Relaxed crystal structures

Be2AlP5 (I-4), relaxed in LAK:
{"group": "I-4", "cell": {"a": 5.167, "c": 10.298}, "sites": [["Be", "2a", 0, 0, 0], ["P", "2b", 0, 0, 0.5], ["Be", "2c", 0, 0.5, 0.25], ["Al", "2d", 0, 0.5, 0.75], ["P", "8g", 0.2373, 0.2657, 0.1221]]}

Zn2AlP5 (I-4), relaxed in LAK:
{"group": "I-4", "cell": {"a": 5.462, "c": 10.608}, "sites": [["Zn", "2a", 0, 0, 0], ["P", "2b", 0, 0, 0.5], ["Zn", "2c", 0, 0.5, 0.25], ["Al", "2d", 0, 0.5, 0.75], ["P", "8g", 0.2697, 0.2668, 0.1212]]}

ZnP2 (P21/c), relaxed in LAK:
{"group": "P2_1/c", "cell": {"a": 8.923, "b": 7.354, "c": 7.63, "beta": 102.36}, "sites": [["Zn", "4e", 0.082, 0.7468, 0.3944], ["Zn", "4e", 0.3943, 0.0964, 0.2259], ["P", "4e", 0.0792, 0.2555, 0.3957], ["P", "4e", 0.2417, 0.482, 0.4267], ["P", "4e", 0.2353, 0.0212, 0.4427], ["P", "4e", 0.3727, 0.4282, 0.2165]]}

ZnAl14P16 (I-42m), relaxed in r2SCAN:
{"group": "I-42m", "cell": {"a": 10.479, "c": 11.382}, "sites": [["Zn", "2b", 0, 0, 0.5], ["Al", "4c", 0, 0.5, 0], ["Al", "8i", 0.2231, 0.2231, -0.0028], ["Al", "16j", 0.2457, -0.0057, 0.2628], ["P", "8i", 0.0828, 0.0828, 0.14], ["P", "8i", 0.3572, 0.3572, 0.1092], ["P", "16j", 0.3808, 0.1311, 0.3736]]}

ZnAlSiP3 (Cm), relaxed in LAK:
{"group": "Cm", "cell": {"a": 6.636, "b": 11.473, "c": 6.315, "beta": 89.92}, "sites": [["Zn", "2a", 0.3333, 0, 0], ["Si", "4b", 0.8328, 0.166, -0.0092], ["Zn", "2a", 0.6664, 0, 0.4834], ["Al", "4b", 0.1646, 0.1666, 0.4746], ["P", "2a", 0.33, 0, 0.3732], ["P", "4b", 0.8332, 0.168, 0.3468], ["P", "2a", 0.6858, 0, 0.8661], ["P", "4b", 0.156, 0.177, 0.86]]}

MgSiP2 (Pna21), relaxed in r2SCAN:
{"group": "Pna2_1", "cell": {"a": 6.566, "b": 8.033, "c": 6.345}, "sites": [["Mg", "4a", 0.0879, 0.6204, 0.992], ["Si", "4a", 0.0692, 0.1259, -0.0042], ["P", "4a", 0.0527, 0.1074, 0.3514], ["P", "4a", 0.1029, 0.6458, 0.3915]]}

MgP2 (Cmc21), relaxed in r2SCAN:
{"group": "Cmc2_1", "cell": {"a": 11.96, "b": 6.939, "c": 6.24}, "sites": [["Mg", "8b", 0.1632, 0.8467, 0.99], ["P", "4a", 0, 0.3485, -0.0208], ["P", "4a", 0, 0.3582, 0.3435], ["P", "8b", 0.1493, 0.7996, 0.3907]]}

MgSiP2 (P41212), relaxed in r2SCAN:
{"group": "P4_12_12", "cell": {"a": 6.495, "c": 8.181}, "sites": [["Si", "4a", 0.1812, 0.1812, 0], ["Mg", "4a", 0.8184, 0.8184, 0], ["P", "8b", 0.3334, 0.2907, 0.7718]]}

AlP (Pbam), relaxed in LAK:
{"group": "Pbam", "cell": {"a": 13.47, "b": 6.45, "c": 3.897}, "sites": [["Al", "4g", 0.0886, 0.3316, 0], ["P", "4g", 0.0875, 0.703, 0], ["P", "4h", 0.1675, 0.2007, 0.5], ["Al", "4h", 0.1664, 0.8302, 0.5]]}

Zn2Al5P9 (I-4m2), relaxed in r2SCAN:
{"group": "I-4m2", "cell": {"a": 7.699, "c": 10.792}, "sites": [["P", "2a", 0, 0, 0], ["Al", "2b", 0, 0, 0.5], ["Zn", "4f", 0, 0.5, 0.0077], ["Al", "8h", 0.2413, 0.7413, 0.25], ["P", "8i", 0.2433, 0, 0.1198], ["P", "8i", 0.248, 0, 0.6233]]}

ZnAl6SiP8 (Imm2), relaxed in LAK:
{"group": "Imm2", "cell": {"a": 7.748, "b": 7.744, "c": 10.92}, "sites": [["Si", "2a", 0, 0, 0], ["Al", "2a", 0, 0, 0.4926], ["Zn", "2b", 0, 0.5, 0.4931], ["Al", "2b", 0, 0.5, 0.0003], ["Al", "8e", 0.2418, 0.2507, 0.2462], ["P", "4c", 0.2443, 0, 0.118], ["P", "4d", 0, 0.244, 0.8734], ["P", "4c", 0.2482, 0, 0.6211], ["P", "4d", 0, 0.2492, 0.3722]]}
